Relaxed structures: Fm-3m Na2Se(111) on P42/ncm AuBr(001)

7 cells of Na2Se(111) on 8 of AuBr(001), with [1-21] along [100]; the film is strained by +1.4% and +0.4% in the plane and −0.5% along its normal. The learned potential PET-MAD placed the film on the substrate, for up to three pairs of terminations. DFT then relaxed up to 6 Å on each side of the interface, with the rest of the substrate held and the rest of the film rigid, and the same atoms of each slab alone.

The interface (48 Au, 48 Br, 70 Na and 35 Se atoms), relaxed in r2SCAN+rVV10:
201
Lattice="-8.3673 0 0 -4.1836 -16.7346 0 0 0 50.4" pbc="T T F"
Br -8.365 -14.645 7.08
Br -4.181 -14.645 7.08
Br -8.365 -10.462 7.08
Br -4.181 -10.462 7.08
Br -8.365 -6.278 7.08
Br -4.181 -6.278 7.08
Br -8.365 -2.094 7.08
Br -4.181 -2.094 7.08
Au -11.503 -15.693 9.072
Au -7.319 -15.693 9.072
Au -9.41 -13.604 9.075
Au -5.226 -13.604 9.075
Au -7.319 -11.51 9.072
Au -3.136 -11.51 9.072
Au -9.41 -9.42 9.075
Au -5.226 -9.42 9.075
Au -7.319 -7.326 9.072
Au -3.136 -7.326 9.072
Au -9.41 -5.236 9.075
Au -5.226 -5.236 9.075
Au -7.319 -3.142 9.072
Au -3.136 -3.142 9.072
Au -5.226 -1.053 9.075
Au -1.042 -1.053 9.075
Br -10.456 -12.558 11.059
Br -6.273 -12.558 11.059
Br -10.456 -8.375 11.059
Br -6.273 -8.375 11.059
Br -6.273 -4.191 11.059
Br -2.089 -4.191 11.059
Br -6.273 -0.007 11.059
Br -2.089 -0.007 11.059
Br -8.367 -14.643 13.361
Br -4.184 -14.643 13.361
Br -8.367 -10.459 13.361
Br -4.184 -10.459 13.361
Br -8.367 -6.276 13.361
Br -4.184 -6.276 13.361
Br -8.367 -2.092 13.361
Br -4.184 -2.092 13.361
Au -9.413 -15.689 15.347
Au -5.23 -15.689 15.347
Au -11.505 -13.597 15.347
Au -7.321 -13.597 15.347
Au -9.413 -11.505 15.347
Au -5.23 -11.505 15.347
Au -7.321 -9.413 15.347
Au -3.138 -9.413 15.347
Au -9.413 -7.321 15.347
Au -5.23 -7.321 15.347
Au -7.321 -5.23 15.347
Au -3.138 -5.23 15.347
Au -5.23 -3.138 15.347
Au -1.046 -3.138 15.347
Au -7.321 -1.046 15.347
Au -3.138 -1.046 15.347
Br -10.459 -12.551 17.333
Br -6.276 -12.551 17.333
Br -6.276 -8.367 17.333
Br -2.092 -8.367 17.333
Br -6.276 -4.184 17.333
Br -2.092 -4.184 17.333
Br -6.276 0 17.333
Br -2.092 0 17.333
Br -8.329 -14.651 19.627
Br -4.243 -14.615 19.628
Br -8.333 -10.481 19.619
Br -4.232 -10.434 19.621
Br -8.367 -6.287 19.617
Br -4.197 -6.258 19.618
Br -8.409 -2.08 19.624
Br -4.166 -2.082 19.63
Au -3.133 -11.555 21.537
Au -11.515 -15.725 21.552
Au -7.339 -15.707 21.639
Au -9.459 -13.592 21.57
Au -5.286 -13.593 21.639
Au -7.337 -11.515 21.639
Au -9.45 -9.431 21.578
Au -5.281 -9.397 21.612
Au -3.13 -7.373 21.555
Au -7.336 -7.335 21.61
Au -9.458 -5.254 21.602
Au -5.281 -5.204 21.577
Au -7.339 -3.16 21.575
Au -3.144 -3.174 21.604
Au -1.103 -1.059 21.631
Au -5.285 -1.02 21.571
Br -10.624 -12.702 23.594
Br -2.228 -8.52 23.599
Br -6.273 -8.315 23.643
Br -2.193 -4.3 23.629
Br -6.351 -4.213 23.613
Br -6.437 -0.119 23.605
Br -6.284 -12.513 23.67
Br -2.15 -0.04 23.663
Na -4.517 -15.309 25.914
Na -8.651 -12.941 25.949
Na -4.526 -10.547 25.893
Na -4.509 -5.782 25.903
Na -8.681 -3.353 25.941
Na -4.481 -0.998 25.928
Na -8.659 -8.145 25.955
Se -7.297 -15.329 26.893
Se -11.49 -12.935 26.899
Se -7.296 -10.549 26.886
Se -3.124 -8.156 26.899
Se -7.296 -5.764 26.889
Se -3.119 -3.375 26.898
Se -7.3 -0.979 26.894
Na -10.083 -15.332 27.867
Na -5.902 -12.932 27.881
Na -10.085 -10.546 27.865
Na -5.901 -8.159 27.878
Na -1.718 -5.76 27.87
Na -5.898 -3.381 27.871
Na -1.718 -0.976 27.878
Na -7.309 -15.327 29.819
Na -11.491 -12.936 29.829
Na -7.309 -10.546 29.814
Na -3.125 -8.155 29.828
Na -7.308 -5.764 29.816
Na -3.125 -3.374 29.824
Na -7.307 -0.982 29.824
Se -10.093 -15.327 30.792
Se -5.909 -12.936 30.792
Se -10.093 -10.546 30.792
Se -5.909 -8.155 30.792
Se -1.725 -5.764 30.792
Se -5.909 -3.374 30.792
Se -1.725 -0.983 30.792
Na -4.513 -15.327 31.757
Na -8.697 -12.937 31.757
Na -4.513 -10.546 31.757
Na -8.697 -8.155 31.757
Na -4.513 -5.764 31.757
Na -8.697 -3.374 31.757
Na -4.513 -0.983 31.757
Na -10.093 -15.327 33.697
Na -5.91 -12.937 33.697
Na -10.093 -10.546 33.697
Na -5.91 -8.155 33.697
Na -1.726 -5.765 33.697
Na -5.91 -3.374 33.697
Na -1.726 -0.984 33.697
Se -4.514 -15.327 34.662
Se -8.698 -12.936 34.662
Se -4.514 -10.546 34.662
Se -8.698 -8.155 34.662
Se -4.514 -5.764 34.662
Se -8.698 -3.374 34.662
Se -4.514 -0.983 34.662
Na -7.302 -15.327 35.627
Na -11.486 -12.937 35.627
Na -7.302 -10.546 35.627
Na -3.119 -8.155 35.627
Na -7.302 -5.764 35.627
Na -3.119 -3.374 35.627
Na -7.302 -0.983 35.627
Na -4.515 -15.327 37.567
Na -8.699 -12.937 37.567
Na -4.515 -10.546 37.567
Na -8.699 -8.155 37.567
Na -4.515 -5.765 37.567
Na -8.699 -3.374 37.567
Na -4.515 -0.984 37.567
Se -7.303 -15.327 38.532
Se -11.487 -12.936 38.532
Se -7.303 -10.546 38.532
Se -3.12 -8.155 38.532
Se -7.303 -5.764 38.532
Se -3.12 -3.374 38.532
Se -7.303 -0.983 38.532
Na -10.095 -15.33 39.496
Na -5.911 -12.939 39.496
Na -10.095 -10.549 39.496
Na -5.911 -8.158 39.496
Na -1.728 -5.767 39.496
Na -5.911 -3.377 39.496
Na -1.728 -0.986 39.496
Na -7.296 -15.322 41.422
Na -11.48 -12.931 41.422
Na -7.296 -10.541 41.422
Na -3.112 -8.15 41.422
Na -7.296 -5.759 41.422
Na -3.112 -3.369 41.422
Na -7.296 -0.978 41.422
Se -10.089 -15.327 42.437
Se -5.906 -12.936 42.437
Se -10.089 -10.546 42.437
Se -5.906 -8.155 42.437
Se -1.722 -5.764 42.437
Se -5.906 -3.374 42.437
Se -1.722 -0.983 42.437
Na -4.51 -15.326 43.285
Na -8.694 -12.935 43.285
Na -4.51 -10.544 43.285
Na -8.694 -8.154 43.285
Na -4.51 -5.763 43.285
Na -8.694 -3.372 43.285
Na -4.51 -0.982 43.285

The strained slab of Fm-3m Na2Se(111) alone (70 Na and 35 Se atoms), relaxed in r2SCAN+rVV10:
105
Lattice="-8.3673 0 0 -4.1836 -16.7346 0 0 0 30.24" pbc="T T F"
Na -4.54 -15.323 6.509
Na -8.728 -12.934 6.507
Na -4.541 -10.542 6.512
Na -8.725 -8.149 6.508
Na -4.541 -5.759 6.51
Na -8.724 -3.368 6.511
Na -4.54 -0.977 6.506
Se -7.325 -15.322 7.347
Se -11.509 -12.933 7.349
Se -7.324 -10.538 7.348
Se -3.139 -8.15 7.35
Se -7.322 -5.757 7.349
Se -7.325 -0.977 7.348
Se -3.14 -3.367 7.35
Na -10.114 -15.325 8.349
Na -5.933 -12.935 8.35
Na -10.115 -10.542 8.349
Na -5.931 -8.148 8.35
Na -1.747 -5.757 8.35
Na -5.928 -3.367 8.349
Na -1.749 -0.98 8.349
Na -7.33 -15.319 10.276
Na -11.515 -12.933 10.276
Na -7.332 -10.54 10.276
Na -3.15 -8.152 10.275
Na -7.333 -5.761 10.277
Na -3.15 -3.369 10.281
Na -7.335 -0.978 10.275
Se -10.116 -15.321 11.241
Se -5.932 -12.931 11.241
Se -10.116 -10.54 11.241
Se -5.932 -8.149 11.241
Se -1.748 -5.759 11.241
Se -5.932 -3.368 11.241
Se -1.748 -0.977 11.241
Na -4.536 -15.322 12.206
Na -8.72 -12.931 12.206
Na -4.536 -10.54 12.206
Na -8.72 -8.15 12.206
Na -4.536 -5.759 12.206
Na -8.72 -3.368 12.206
Na -4.536 -0.978 12.206
Na -10.116 -15.322 14.146
Na -5.933 -12.931 14.146
Na -10.116 -10.541 14.146
Na -5.933 -8.15 14.146
Na -1.749 -5.759 14.146
Na -5.933 -3.369 14.146
Na -1.749 -0.978 14.146
Se -4.538 -15.321 15.111
Se -8.721 -12.931 15.111
Se -4.538 -10.54 15.111
Se -8.721 -8.149 15.111
Se -4.538 -5.759 15.111
Se -8.721 -3.368 15.111
Se -4.538 -0.977 15.111
Na -7.325 -15.322 16.076
Na -11.509 -12.931 16.076
Na -7.325 -10.54 16.076
Na -3.142 -8.15 16.076
Na -7.325 -5.759 16.076
Na -3.142 -3.368 16.076
Na -7.325 -0.978 16.076
Na -4.538 -15.322 18.016
Na -8.722 -12.931 18.016
Na -4.538 -10.541 18.016
Na -8.722 -8.15 18.016
Na -4.538 -5.759 18.016
Na -8.722 -3.369 18.016
Na -4.538 -0.978 18.016
Se -7.327 -15.321 18.981
Se -11.51 -12.931 18.981
Se -7.327 -10.54 18.981
Se -3.143 -8.149 18.981
Se -7.327 -5.759 18.981
Se -3.143 -3.368 18.981
Se -7.327 -0.977 18.981
Na -10.118 -15.324 19.945
Na -5.934 -12.934 19.945
Na -10.118 -10.543 19.945
Na -5.934 -8.152 19.945
Na -1.751 -5.762 19.945
Na -5.934 -3.371 19.945
Na -1.751 -0.981 19.945
Na -7.319 -15.316 21.871
Na -11.503 -12.926 21.871
Na -7.319 -10.535 21.871
Na -3.136 -8.145 21.871
Na -7.319 -5.754 21.871
Na -3.136 -3.363 21.871
Na -7.319 -0.973 21.871
Se -10.112 -15.321 22.886
Se -5.929 -12.931 22.886
Se -10.112 -10.54 22.886
Se -5.929 -8.149 22.886
Se -1.745 -5.759 22.886
Se -5.929 -3.368 22.886
Se -1.745 -0.977 22.886
Na -4.533 -15.32 23.734
Na -8.717 -12.929 23.734
Na -4.533 -10.539 23.734
Na -8.717 -8.148 23.734
Na -4.533 -5.758 23.734
Na -8.717 -3.367 23.734
Na -4.533 -0.976 23.734
